Relaxed point defects in ZnCN2 (R-3m)

Each is one defect in a periodic cell, named by the atoms that it adds and removes. Nearby atoms may have rearranged, and its site needn't be the most stable one. Unless it was free, the lattice is the bulk crystal's, which may come from another functional.

One N vacancy (C18N35Zn18, charge +1), loosely relaxed in r2SCAN:
71
Lattice="4.8564 8.4116 0 -4.8564 8.4116 0 3.2376 1.8692 9.3343" pbc="T T T"
Zn 1.617 2.8 0.014
Zn -0.063 5.569 0.042
Zn -1.621 8.406 0.009
Zn 4.861 8.409 0.023
Zn 3.241 11.216 0.019
Zn 1.621 14.018 0.019
Zn 1.623 8.482 0.058
Zn -1.546 13.982 0.062
N 0.064 7.444 1.049
N -1.64 4.66 1.124
N 1.626 4.745 1.051
N 3.191 7.448 1.115
N -1.611 10.281 1.118
N 1.619 10.316 1.125
N 0.034 13.065 1.132
N 0.003 1.875 1.179
N -3.225 7.474 1.182
C 1.625 4.706 2.288
C 0.03 7.465 2.286
C 3.235 7.475 2.347
C -1.61 10.283 2.345
C 4.858 10.249 2.405
C 1.606 10.304 2.353
C 0.016 13.065 2.359
C 3.221 13.076 2.353
C 1.598 15.907 2.407
N 1.625 4.661 3.513
N -0.01 7.49 3.51
N 3.277 7.503 3.578
N 4.855 10.218 3.64
N -1.606 10.288 3.575
N 1.592 10.296 3.579
N -0.001 13.061 3.586
N 3.223 13.078 3.58
N 1.571 15.923 3.643
Zn 1.609 6.538 4.669
Zn -3.183 9.379 4.672
Zn -0.007 9.353 4.679
Zn 3.185 9.375 4.653
Zn -1.618 12.144 4.675
Zn 1.613 12.152 4.712
Zn 4.849 12.151 4.673
Zn 0.006 14.909 4.656
Zn 3.235 14.948 4.677
N 1.615 2.791 5.804
N 0.015 5.615 5.764
N 3.255 5.637 5.77
N -1.627 8.414 5.805
N 1.65 8.409 5.771
N -0.002 11.216 5.82
N 3.243 11.181 5.799
N 1.594 14.04 5.801
C 4.865 8.4 6.445
C 0.011 5.612 6.997
C 3.244 5.629 7
C 1.64 8.403 7.001
C -0.009 11.21 7.046
C 3.251 11.191 7.027
C 6.465 11.199 7.033
C 1.607 14.041 7.029
C 3.222 16.821 7.033
N 4.862 8.412 7.626
N 3.238 5.624 8.228
N 1.632 8.398 8.229
N 4.86 14.019 8.222
N -0.014 11.206 8.279
N 3.261 11.197 8.254
N 6.457 11.192 8.262
N 1.615 14.045 8.257
N 3.211 16.818 8.262
Zn 3.238 13.084 9.328

One Zn vacancy (C18N36Zn17, charge -2), loosely relaxed in r2SCAN:
71
Lattice="4.8564 8.4116 0 -4.8564 8.4116 0 3.2376 1.8692 9.3343" pbc="T T T"
Zn -0.002 5.604 0
Zn -3.271 11.148 0
N -1.62 4.664 1.088
N 1.624 4.667 1.076
N -0.005 7.489 1.078
N -1.597 10.292 1.08
N 1.602 10.303 1.116
N 0.006 13.07 1.115
N 0.002 2.049 1.152
N -3.064 7.379 1.159
N 3.075 7.39 1.161
C -1.622 4.667 2.314
C 1.621 4.674 2.301
C 0.001 7.479 2.303
C -1.602 10.286 2.305
C 1.611 10.29 2.34
C 0.003 13.078 2.34
C -0.006 1.931 2.355
C -3.18 7.437 2.361
C 3.174 7.443 2.363
N 1.622 4.68 3.531
N 0.008 7.473 3.532
N -1.608 10.278 3.528
N 3.229 13.08 3.546
N 3.25 7.481 3.604
N 4.845 10.25 3.595
N 1.622 10.275 3.567
N 0 13.087 3.567
N 1.586 15.894 3.6
Zn 1.626 6.544 4.647
Zn 4.855 6.559 4.649
Zn -3.237 9.344 4.666
Zn 3.251 9.335 4.651
Zn -0.011 9.351 4.68
Zn -1.619 12.134 4.673
Zn 1.612 12.145 4.677
Zn 4.872 12.122 4.668
Zn 3.222 14.98 4.67
N 1.653 2.794 5.726
N -1.607 8.439 5.725
N -0.016 11.21 5.715
N 0.009 5.609 5.778
N 3.24 5.601 5.757
N 1.611 8.414 5.756
N 4.851 8.406 5.798
N 3.227 11.216 5.793
N 1.612 14.006 5.789
C 0.003 5.613 7.01
C 3.239 5.612 6.984
C 1.624 8.401 6.983
C 4.845 8.403 7.021
C 0.061 11.249 6.955
C 3.235 11.215 7.023
C 6.421 11.253 6.966
C 1.614 14.018 7.019
C 3.243 16.761 6.966
N 3.24 5.621 8.209
N 1.636 8.39 8.208
N 4.841 8.401 8.247
N 3.242 11.211 8.248
N 0.162 11.305 8.157
N 6.307 11.313 8.167
N 1.611 14.03 8.244
N 4.857 14.031 8.236
N 3.236 16.647 8.169
Zn 1.656 4.608 9.326
Zn -0.037 7.544 9.328
Zn 1.549 10.278 9.324
Zn 4.926 10.287 9.33
Zn 3.24 13.093 9.322
Zn 1.66 15.955 9.332

One C vacancy (C17N36Zn18, charge -4), loosely relaxed in r2SCAN:
71
Lattice="4.8564 8.4116 0 -4.8564 8.4116 0 3.2376 1.8692 9.3343" pbc="T T T"
Zn 1.479 2.992 0.017
Zn -0.019 5.751 0.018
Zn 1.535 8.404 0.041
Zn 4.656 8.509 0.037
Zn 3.105 11.313 0
Zn -0.186 11.407 0.024
Zn 1.381 14.16 0
N -0.167 2.017 1.04
N 1.456 10.345 0.984
N -1.692 4.871 1.081
N -3.451 7.637 1.051
N 1.346 4.702 1.224
N 3.118 7.859 1.181
N -1.807 10.491 1.177
N 0.086 13.093 1.231
N -0.384 7.79 1.29
C -3.153 7.402 2.231
C 1.498 10.306 2.223
C 0.034 1.923 2.258
C -1.556 4.664 2.285
C 3.237 7.477 2.332
C 1.586 4.62 2.405
C -0.085 7.551 2.435
C -1.681 10.29 2.38
C 0.122 13.06 2.443
N 1.534 10.271 3.435
N 5.132 10.252 3.44
N 2.003 15.575 3.376
N 3.357 7.096 3.483
N 3.425 12.874 3.488
N 1.787 4.525 3.624
N 0.213 7.316 3.615
N -1.545 10.083 3.584
N 0.163 13.02 3.683
Zn 0.141 3.552 4.648
Zn 1.82 6.446 4.628
Zn 1.804 11.958 4.642
Zn 0.082 14.962 4.621
Zn 1.638 17.613 4.65
Zn -1.447 6.418 4.681
Zn 0.24 9.205 4.667
Zn -1.486 12.052 4.668
N 5.462 8.013 5.74
N 1.799 2.671 5.752
N 0.193 5.425 5.793
N 3.364 5.439 5.841
N -1.176 8.207 5.815
N 0.148 11.068 5.801
N 2.039 13.671 5.836
N 1.877 8.257 5.866
N 3.456 11.033 5.856
Zn 3.886 8.971 6.29
C 1.648 2.827 6.959
C 0.022 5.59 6.994
C 3.208 5.585 7.041
C -1.497 8.409 6.971
C 1.497 8.414 7.031
C -0.021 11.234 7.006
C 3.149 11.331 7.021
C 1.707 13.904 6.979
Zn 5.826 7.852 7.709
N 1.4 14.202 8.144
N 2.979 16.978 8.135
N 3.058 5.74 8.248
N 1.176 8.617 8.187
N -0.192 11.398 8.208
N 6.348 11.385 8.158
N 2.818 11.564 8.165
N 4.709 14.168 8.2
N 4.249 8.809 8.259
Zn 1.447 10.407 9.321

One C vacancy (C17N36Zn18, charge -3, atomic moments summing to 0.8 μB), relaxed in r2SCAN:
71
Lattice="4.8564 8.4116 0 -4.8564 8.4116 0 3.2376 1.8692 9.3343" pbc="T T T"
Zn 1.483 2.975 0.043
Zn 4.674 8.509 0.047
Zn -1.778 8.557 0.001
Zn 3.108 11.31 -0.001
Zn -0.174 11.416 0.035
Zn 1.393 14.147 0.014
N 1.471 10.358 0.99
N -0.161 2.017 1.062
N -1.702 4.87 1.079
N -3.43 7.629 1.117
N 1.362 4.732 1.199
N -0.272 7.71 1.172
N 3.117 7.828 1.17
N -1.792 10.461 1.173
N 0.079 13.104 1.224
C 1.509 10.307 2.228
C 0.031 1.905 2.281
C -1.569 4.677 2.284
C -3.2 7.436 2.311
C 3.238 7.477 2.333
C 1.589 4.637 2.384
C -0.037 7.518 2.354
C -1.668 10.277 2.381
C 0.11 13.06 2.437
N 1.54 10.262 3.441
N 3.36 7.127 3.496
N 0.193 7.325 3.548
N 5.114 10.221 3.466
N 3.41 12.904 3.492
N 1.892 15.657 3.493
N 1.78 4.526 3.603
N -1.536 10.085 3.586
N 0.148 13.009 3.675
Zn 0.136 3.567 4.622
Zn 1.801 6.445 4.619
Zn 1.792 11.949 4.63
Zn -1.459 6.397 4.664
Zn 0.225 9.219 4.65
Zn -1.489 12.055 4.667
Zn 0.05 14.925 4.675
Zn 1.643 17.619 4.676
N 1.791 2.67 5.747
N 3.363 5.447 5.843
N 0.181 5.451 5.763
N 5.437 8.019 5.826
N -1.188 8.207 5.798
N 3.447 11.032 5.846
N 0.135 11.07 5.821
N 1.998 13.672 5.83
N 1.865 8.266 5.87
Zn 3.832 8.997 6.202
C 1.644 2.82 6.956
C 0.023 5.602 6.972
C 3.212 5.591 7.045
C -1.492 8.406 6.96
C 1.492 8.419 7.04
C -0.023 11.222 7.028
C 3.161 11.336 7.017
C 1.696 13.898 6.983
Zn 5.884 7.825 7.8
N 2.992 16.97 8.13
N 1.188 8.617 8.202
N 4.277 8.803 8.178
N -0.181 11.372 8.237
N 6.35 11.376 8.157
N 2.859 11.563 8.17
N 1.41 14.202 8.154
N 4.721 14.165 8.179
N 3.065 5.741 8.253
Zn 3.212 7.615 9.324
Zn 4.808 10.309 9.325

One interstitial N atom (C18N37Zn18, charge +1), loosely relaxed in r2SCAN:
73
Lattice="4.8564 8.4116 0 -4.8564 8.4116 0 3.2376 1.8692 9.3343" pbc="T T T"
Zn 1.687 8.409 0.125
Zn -1.41 13.853 0.139
Zn 0.006 5.469 0.205
N 0.062 1.741 1.006
N -3.134 7.38 0.993
N 3.407 7.485 1.118
N -1.496 10.183 1.06
N 1.708 10.234 1.076
N 0.109 12.977 1.141
N 1.699 4.454 1.233
N -1.573 4.576 1.178
N 0.063 7.397 1.18
C 0.034 1.92 2.225
C -3.187 7.454 2.22
C 3.244 7.455 2.333
C -1.58 10.279 2.281
C 1.615 10.314 2.294
C 1.62 4.627 2.44
C -0.027 7.493 2.402
C 0.008 13.067 2.36
C 3.193 13.084 2.398
N 4.871 10.538 3.428
N 1.601 15.946 3.439
N 3.064 7.413 3.545
N -1.666 10.379 3.502
N 1.506 10.403 3.512
N -0.106 7.585 3.623
N -0.088 13.151 3.58
N 3.106 13.175 3.62
N 1.537 4.796 3.657
Zn 1.6 1.067 4.458
Zn 4.787 6.571 4.524
Zn 2.959 9.531 4.545
Zn 3.131 3.838 4.72
Zn 1.513 6.627 4.724
Zn -0.132 9.431 4.692
Zn 4.764 12.249 4.677
Zn 1.522 12.269 4.722
Zn 3.131 15.048 4.673
N 4.621 8.616 5.178
N 1.508 2.842 5.734
N -0.095 11.311 5.729
N -0.12 5.714 5.81
N 3.181 5.744 5.838
N -1.825 8.532 5.753
N 1.496 8.532 5.783
N 3.127 11.324 5.781
N 1.45 14.228 5.788
N 4.472 8.704 6.419
C 1.642 8.418 7.001
C -0.006 11.224 6.957
C 3.244 11.187 6.997
C 6.434 11.169 6.959
C 4.836 14.037 7.026
C 1.574 14.085 7.003
C 3.164 16.829 6.972
C 3.252 5.661 7.056
C 4.983 8.288 7.477
N 1.776 8.298 8.216
N 0.089 11.138 8.172
N 3.357 11.072 8.217
N 6.505 11.083 8.18
N 1.7 13.934 8.216
N 3.307 16.713 8.186
N 3.325 5.581 8.285
N 4.934 13.946 8.251
N 5.039 8.204 8.681
Zn 1.7 4.591 9.276
Zn 0.106 7.399 9.292
Zn -1.527 10.195 9.27
Zn 1.716 10.189 9.307
Zn 0.076 12.992 9.327
Zn 3.312 12.988 9.267

One interstitial N atom (C18N37Zn18, charge +3), loosely relaxed in r2SCAN:
73
Lattice="4.8564 8.4116 0 -4.8564 8.4116 0 3.2376 1.8692 9.3343" pbc="T T T"
Zn 1.606 8.51 0.138
Zn -1.531 13.939 0.132
Zn -0.101 5.54 0.198
N 0.014 1.836 1.007
N -3.251 7.483 1.008
N -1.57 10.285 1.039
N -1.666 4.645 1.145
N 3.355 7.532 1.129
N 1.64 10.296 1.086
N 0.026 13.07 1.108
N 1.596 4.521 1.196
N -0.115 7.545 1.209
C 0.013 1.916 2.233
C -3.205 7.472 2.236
C 3.248 7.497 2.347
C -1.581 10.302 2.264
C 1.609 10.301 2.311
C -0.011 13.079 2.333
C 1.591 4.632 2.416
C -0.053 7.516 2.431
C 3.175 13.075 2.375
N -1.593 10.317 3.495
N 1.576 10.312 3.537
N 4.876 10.428 3.455
N 1.711 15.861 3.461
N 1.578 4.728 3.643
N 3.128 7.456 3.572
N -0.045 13.082 3.559
N 3.163 13.094 3.601
N -0.003 7.493 3.662
Zn -3.149 9.438 4.463
Zn 3.133 9.442 4.503
Zn -0.013 14.86 4.526
Zn 3.217 3.767 4.695
Zn 1.587 6.558 4.738
Zn -0.012 9.378 4.688
Zn 1.61 12.179 4.706
Zn 4.834 12.178 4.671
Zn 3.216 14.963 4.683
N 4.87 8.452 5.173
N 1.62 2.768 5.741
N -1.702 8.477 5.734
N 0.012 11.242 5.739
N 3.253 11.171 5.742
N -0.066 5.604 5.799
N 3.232 5.656 5.786
N 1.628 8.439 5.799
N 1.535 14.104 5.76
N 4.798 8.5 6.403
C 3.222 5.655 7.016
C 1.653 8.397 7.026
C 0.018 11.232 6.97
C 3.272 11.152 6.973
C 6.466 11.165 6.971
C 4.808 14.006 7.023
C 1.556 14.091 6.99
C 3.176 16.849 6.964
C 4.857 8.379 7.589
N 3.214 5.646 8.245
N 3.285 11.147 8.202
N 0.026 11.225 8.196
N 6.455 11.163 8.201
N 1.586 14.065 8.219
N 3.21 16.805 8.193
N 1.668 8.358 8.257
N 4.826 13.994 8.254
N 4.834 8.379 8.812
Zn 1.619 4.661 9.284
Zn 0.002 7.454 9.29
Zn -1.613 10.276 9.252
Zn 1.631 10.278 9.291
Zn 0.006 13.078 9.298
Zn 3.227 13.064 9.268

One interstitial N atom (C18N37Zn18, charge -1), loosely relaxed in r2SCAN:
73
Lattice="4.8564 8.4116 0 -4.8564 8.4116 0 3.2376 1.8692 9.3343" pbc="T T T"
Zn -0.066 5.467 0.139
Zn 1.65 8.285 0.109
Zn -1.544 13.875 0.126
N 0.038 1.733 0.942
N -3.219 7.363 0.926
N 3.404 7.392 1.085
N 1.655 10.142 1.118
N -1.574 10.153 1.069
N 0.046 12.95 1.14
N -1.582 4.565 1.169
N -0.09 7.449 1.247
N 1.709 4.357 1.297
C -0.051 1.991 2.155
C -3.149 7.428 2.162
C 3.189 7.477 2.29
C -1.636 10.275 2.287
C 1.604 10.288 2.334
C -0.004 13.117 2.355
C 3.217 13.096 2.389
C 1.635 4.584 2.484
C -0.07 7.532 2.461
N 4.699 10.664 3.327
N 1.77 15.92 3.367
N 2.965 7.571 3.481
N -1.695 10.404 3.507
N 1.555 10.43 3.553
N 3.158 13.209 3.609
N -0.053 13.277 3.57
N 1.569 4.809 3.7
N -0.04 7.6 3.691
Zn 1.65 1.052 4.524
Zn 3.183 9.472 4.511
Zn 4.811 6.681 4.596
Zn -0.046 3.83 4.678
Zn 3.169 3.885 4.716
Zn -1.675 6.657 4.672
Zn 1.573 6.655 4.681
Zn -0.033 9.447 4.706
Zn 1.584 12.282 4.7
N 4.853 8.591 5.126
N -1.688 8.561 5.743
N -0.07 11.366 5.692
N 1.564 2.895 5.751
N 3.234 5.804 5.801
N 1.609 8.586 5.794
N 3.194 11.346 5.798
N 1.56 14.195 5.794
N -0.066 5.731 5.853
N 4.858 8.764 6.439
C -0.008 11.239 6.921
C 3.254 5.673 7.021
C 1.66 8.424 7.007
C 3.25 11.186 7.012
C 6.423 11.161 6.971
C 1.603 14.05 7.013
C 3.185 16.807 6.962
C 4.845 14.014 7.063
C 4.837 8.31 7.531
N 0.056 11.106 8.129
N 3.266 5.523 8.24
N 1.689 8.259 8.225
N 6.446 11.046 8.193
N 3.293 11.054 8.237
N 1.645 13.892 8.231
N 3.223 16.637 8.174
N 4.9 13.89 8.293
N 4.841 8.158 8.772
Zn 1.654 10.164 9.293
Zn 6.519 12.933 9.277
Zn 0.024 12.986 9.321
Zn 3.255 12.95 9.323
Zn 4.876 15.797 9.279
Zn 3.268 18.582 9.306

One interstitial N atom (C18N37Zn18, charge -3), loosely relaxed in r2SCAN:
73
Lattice="4.8564 8.4116 0 -4.8564 8.4116 0 3.2376 1.8692 9.3343" pbc="T T T"
Zn -3.18 5.555 0.001
Zn -1.571 8.333 0.003
Zn 1.753 8.361 0.038
Zn -3.222 11.19 0.004
Zn 0.032 11.186 0.001
N -1.666 4.459 1.017
N 1.615 4.616 1.023
N -0.017 13.051 1.02
N 0.096 1.832 1.136
N 0.067 7.501 1.053
N -3.061 7.361 1.209
N 3.492 7.406 1.22
N 1.527 10.211 1.2
N -1.609 10.283 1.2
C 1.583 4.692 2.249
C 3.185 13.005 2.235
C 0.004 7.498 2.274
C -0.025 12.971 2.26
C 0.037 1.892 2.355
C 3.323 7.447 2.425
C 1.595 10.228 2.415
C -1.639 10.281 2.417
C 1.636 15.87 2.41
N 1.572 4.758 3.47
N -0.057 7.503 3.498
N -0.027 12.877 3.471
N 3.167 13.147 3.458
N 3.148 7.497 3.638
N 4.842 10.352 3.587
N 1.503 15.964 3.64
N 1.656 10.242 3.653
N -1.664 10.272 3.656
Zn 1.572 0.991 4.616
Zn -1.637 6.526 4.603
Zn 1.601 6.54 4.631
Zn 1.64 12.174 4.604
Zn -0.002 9.33 4.672
Zn 0.147 3.726 4.79
Zn 3.176 3.729 4.78
Zn 3.294 9.346 4.795
Zn 4.818 6.773 4.887
N 3.325 5.603 5.661
N -0.054 5.693 5.692
N 1.582 14.025 5.724
N -1.488 8.279 5.773
N 1.457 8.373 5.809
N 3.238 11.329 5.781
N 0.033 11.202 5.853
N 1.679 3.481 6.059
N 4.29 8.221 6.097
N 5.957 9.731 6.474
C -0.041 5.624 6.917
C 3.299 5.569 6.883
C -1.48 8.344 6.988
C 1.576 8.359 7.017
C 5.093 8.785 6.989
C 6.333 10.961 6.977
C 3.191 11.291 7.008
C 1.603 13.982 6.955
C 0.038 11.176 7.071
N 3.295 5.563 8.11
N 4.822 13.974 8.139
N 1.693 8.342 8.247
N 3.149 11.25 8.231
N 1.62 13.944 8.177
N 3.393 16.826 8.22
N 5.047 8.491 8.309
N 0.04 11.153 8.307
N 6.427 11.181 8.323
Zn 3.474 7.506 8.967
Zn 1.67 4.601 9.087
Zn 8.002 10.298 9.229
Zn 1.677 15.953 9.278

One interstitial N atom (C18N37Zn18, charge +2, atomic moments summing to 0.7 μB), loosely relaxed in r2SCAN:
73
Lattice="4.8564 8.4116 0 -4.8564 8.4116 0 3.2376 1.8692 9.3343" pbc="T T T"
Zn 1.608 8.494 0.142
Zn -1.529 13.95 0.139
Zn -0.092 5.537 0.199
N -0.017 1.836 0.988
N -3.251 7.471 0.991
N -1.6 10.284 1.029
N 3.345 7.534 1.13
N 1.62 10.302 1.081
N 0.024 13.063 1.103
N 1.61 4.513 1.224
N -1.654 4.649 1.155
N -0.104 7.54 1.218
C -0.015 1.921 2.215
C -3.211 7.459 2.219
C 3.243 7.496 2.346
C -1.598 10.304 2.254
C 1.596 10.308 2.306
C -0.005 13.072 2.328
C 1.614 4.615 2.441
C -0.054 7.523 2.438
C 3.199 13.079 2.384
N 4.851 10.422 3.436
N 1.692 15.862 3.443
N -1.597 10.321 3.482
N 1.568 10.319 3.532
N 3.135 7.456 3.571
N -0.029 13.075 3.554
N 3.198 13.099 3.609
N 1.612 4.717 3.668
N -0.005 7.5 3.669
Zn -3.143 9.438 4.459
Zn 3.119 9.435 4.494
Zn -0.013 14.87 4.511
Zn 3.224 3.766 4.698
Zn 1.597 6.564 4.715
Zn -0.021 9.377 4.685
Zn 1.611 12.183 4.703
Zn 4.84 12.169 4.677
Zn 3.21 14.987 4.679
N 4.879 8.465 5.194
N 1.607 2.772 5.732
N -1.698 8.475 5.745
N -0.014 11.237 5.734
N 3.239 11.179 5.747
N -0.053 5.615 5.797
N 3.254 5.662 5.798
N 1.63 8.453 5.791
N 1.556 14.104 5.756
N 4.812 8.51 6.425
C 3.245 5.655 7.025
C 1.654 8.409 7.018
C 0.004 11.228 6.966
C 3.253 11.158 6.977
C 6.449 11.168 6.962
C 4.825 14.015 7.019
C 1.573 14.083 6.986
C 3.177 16.843 6.973
C 4.853 8.383 7.608
N 1.67 8.364 8.247
N 3.262 11.146 8.206
N 0.021 11.217 8.189
N 6.439 11.164 8.189
N 1.597 14.052 8.214
N 3.207 16.799 8.201
N 3.232 5.639 8.255
N 4.85 14.005 8.25
N 4.836 8.363 8.823
Zn 1.613 4.656 9.279
Zn 0.003 7.457 9.293
Zn -1.622 10.268 9.272
Zn 1.627 10.263 9.307
Zn 0.002 13.074 9.3
Zn 3.227 13.062 9.263

One interstitial N atom (C18N37Zn18, charge -2, atomic moments summing to 0.7 μB), loosely relaxed in r2SCAN:
73
Lattice="4.8564 8.4116 0 -4.8564 8.4116 0 3.2376 1.8692 9.3343" pbc="T T T"
Zn -3.186 5.577 0.006
Zn -1.576 8.36 0.001
Zn 1.744 8.381 0.012
Zn -3.224 11.209 0.003
Zn 0.025 11.2 0.004
N 1.64 4.646 1.035
N 0.058 1.847 1.131
N -1.665 4.525 1.068
N 0.049 7.479 1.05
N 1.58 10.217 1.143
N -0.003 13.057 1.083
N -3.093 7.404 1.181
N 3.45 7.446 1.192
N -1.605 10.283 1.189
C 1.6 4.684 2.261
C 0.008 7.476 2.274
C -0.019 13.031 2.315
C 3.206 13.025 2.286
C 0.024 1.887 2.352
C 3.313 7.444 2.404
C -3.205 7.468 2.392
C 1.609 10.243 2.367
C -1.634 10.275 2.407
N 1.579 4.711 3.486
N -0.033 7.483 3.501
N -0.03 13.003 3.54
N 3.213 13.115 3.519
N 3.171 7.447 3.623
N -1.659 10.265 3.646
N 1.635 10.267 3.6
N 4.852 10.335 3.586
N 1.55 15.936 3.626
Zn 1.589 6.551 4.634
Zn 6.425 9.344 4.584
Zn 1.626 12.155 4.646
Zn 3.215 14.95 4.624
Zn 3.21 3.74 4.687
Zn 0.016 3.787 4.684
Zn 0.006 9.325 4.67
Zn 4.794 6.643 4.842
Zn 3.287 9.307 4.786
N 3.191 5.55 5.736
N -0.029 5.678 5.725
N -1.44 8.262 5.795
N 1.513 8.416 5.781
N 0.015 11.212 5.834
N 3.239 11.281 5.773
N 1.584 14.008 5.753
N 1.628 3.333 5.931
N 4.377 8.17 6.019
N 6.019 9.7 6.465
C -0.032 5.633 6.951
C 3.24 5.567 6.957
C -1.468 8.333 7.009
C 1.594 8.385 6.997
C 5.1 8.75 6.951
C 6.343 10.912 6.987
C 3.199 11.268 7.002
C 1.609 13.99 6.983
C 0.023 11.194 7.055
N 3.284 5.592 8.183
N 1.676 8.356 8.227
N 3.163 11.249 8.225
N 1.633 13.976 8.208
N 4.828 13.997 8.175
N 3.367 16.819 8.243
N 5.025 8.52 8.275
N 0.027 11.176 8.291
N 6.46 11.232 8.272
Zn 3.456 7.545 9.014
Zn 1.647 4.618 9.188
Zn 8.031 10.294 9.249
Zn 1.656 15.957 9.269

One interstitial Zn atom (C18N36Zn19, charge +2), loosely relaxed in r2SCAN:
73
Lattice="4.8564 8.4116 0 -4.8564 8.4116 0 3.2376 1.8692 9.3343" pbc="T T T"
Zn 1.632 8.433 0.004
Zn -3.217 11.19 0.005
Zn 3.223 11.214 0.011
Zn -1.593 14.019 0.002
Zn 1.608 14.009 0.004
Zn -0.011 5.601 0.125
N 0.015 1.853 1.1
N -1.633 4.672 1.132
N 1.642 4.662 1.109
N -3.245 7.499 1.089
N -0.01 7.5 1.109
N -1.61 10.286 1.082
N 1.598 10.287 1.069
N -0.003 13.064 1.074
N 3.254 7.49 1.155
C 0.033 1.859 2.317
C 1.638 4.638 2.328
C -3.211 7.513 2.305
C -0.016 7.511 2.328
C -1.616 10.281 2.313
C 1.577 10.286 2.29
C -0.014 13.044 2.294
C 3.259 7.471 2.375
C 3.226 13.082 2.362
N -1.62 10.276 3.538
N 1.549 10.287 3.521
N -0.027 13.02 3.527
N 1.68 15.94 3.541
N 1.635 4.61 3.562
N 3.264 7.445 3.603
N -0.025 7.526 3.562
N 4.911 10.278 3.554
N 3.23 13.08 3.59
Zn 3.22 9.731 4.424
Zn 0.34 14.759 4.391
Zn 1.295 6.347 4.469
Zn -3.195 9.369 4.669
Zn -0.035 9.37 4.668
Zn -1.617 12.104 4.664
Zn 1.604 12.141 4.692
Zn 4.879 12.129 4.704
Zn 3.237 14.983 4.709
Zn 3.275 7.476 5.545
N 1.622 14.01 5.745
N 1.626 2.802 5.779
N -0.035 5.59 5.766
N -1.601 8.419 5.776
N 1.598 8.453 5.837
N 0.007 11.22 5.752
N 3.235 11.24 5.759
N 3.219 5.539 5.856
N 4.941 8.437 5.869
C 1.622 2.806 7.008
C -0.001 5.609 6.997
C -1.61 8.415 7.006
C 0.003 11.221 6.983
C 3.234 11.204 6.99
C 1.595 14.026 6.976
C 3.227 5.544 7.095
C 1.581 8.448 7.078
C 4.926 8.442 7.107
N -0.002 11.221 8.208
N 3.234 11.198 8.21
N 6.476 11.222 8.235
N 1.597 14.027 8.197
N 4.864 14.024 8.218
N 3.237 16.823 8.233
N 3.238 5.582 8.312
N 1.592 8.427 8.294
N 4.882 8.43 8.325
Zn -1.625 10.281 9.298
Zn 1.603 10.312 9.333
Zn 3.216 13.08 9.287

One interstitial Zn atom (C18N36Zn19, charge +1, atomic moments summing to 0.7 μB), loosely relaxed in r2SCAN:
73
Lattice="4.8564 8.4116 0 -4.8564 8.4116 0 3.2376 1.8692 9.3343" pbc="T T T"
Zn -1.612 8.418 0.03
Zn 1.64 8.422 0.011
Zn -1.586 14.047 0.016
Zn 1.621 14.022 0.029
Zn -0.001 5.625 0.084
N 0.045 1.878 1.046
N 1.599 10.302 1.048
N -1.587 4.636 1.121
N 1.637 4.64 1.111
N -3.227 7.514 1.142
N 3.307 7.55 1.078
N -1.593 10.294 1.078
N 0.01 13.101 1.082
N 0.023 7.542 1.15
C 0.089 1.88 2.265
C 1.631 4.582 2.33
C 3.18 7.37 2.286
C -1.613 10.23 2.305
C 1.528 10.289 2.266
C -0.015 13.026 2.301
C -0.04 7.473 2.366
C 3.239 13.038 2.351
C 1.567 15.869 2.358
N 3.057 7.137 3.478
N -1.633 10.166 3.531
N 1.469 10.272 3.499
N 4.987 10.291 3.499
N -0.039 12.939 3.529
N 1.631 4.531 3.563
N -0.088 7.406 3.595
N 3.207 13.03 3.579
N 1.514 15.82 3.592
Zn 3.233 9.983 4.3
Zn 1.422 6.343 4.484
Zn 0.154 14.675 4.547
Zn -1.623 12.011 4.601
Zn 0.056 3.775 4.729
Zn -0.037 9.3 4.683
Zn 1.571 12.163 4.717
Zn 3.212 14.94 4.695
Zn 1.642 17.714 4.675
Zn 3.278 7.929 5.375
N 1.678 2.852 5.765
N 0.029 5.589 5.777
N 3.339 5.885 5.795
N -1.614 8.393 5.775
N -0.025 11.26 5.767
N 3.254 11.344 5.773
N 1.665 13.987 5.778
N 1.408 8.412 5.923
N 5.124 8.469 5.966
C 1.645 2.839 6.993
C 0.023 5.61 7.006
C 3.302 5.709 7.024
C -1.608 8.406 7.003
C -0.007 11.228 6.997
C 3.243 11.243 6.999
C 1.637 14.012 7.006
C 1.48 8.418 7.148
C 5.02 8.444 7.183
N 3.241 5.556 8.229
N 0.014 11.194 8.224
N 3.23 11.182 8.218
N 6.46 11.232 8.219
N 1.626 14.03 8.23
N 4.85 14.031 8.231
N 3.254 16.834 8.233
N 1.608 8.412 8.369
N 4.844 8.4 8.401
Zn 1.625 4.675 9.314
Zn -1.602 10.282 9.32
Zn 0.036 13.078 9.305
Zn 3.229 13.076 9.285
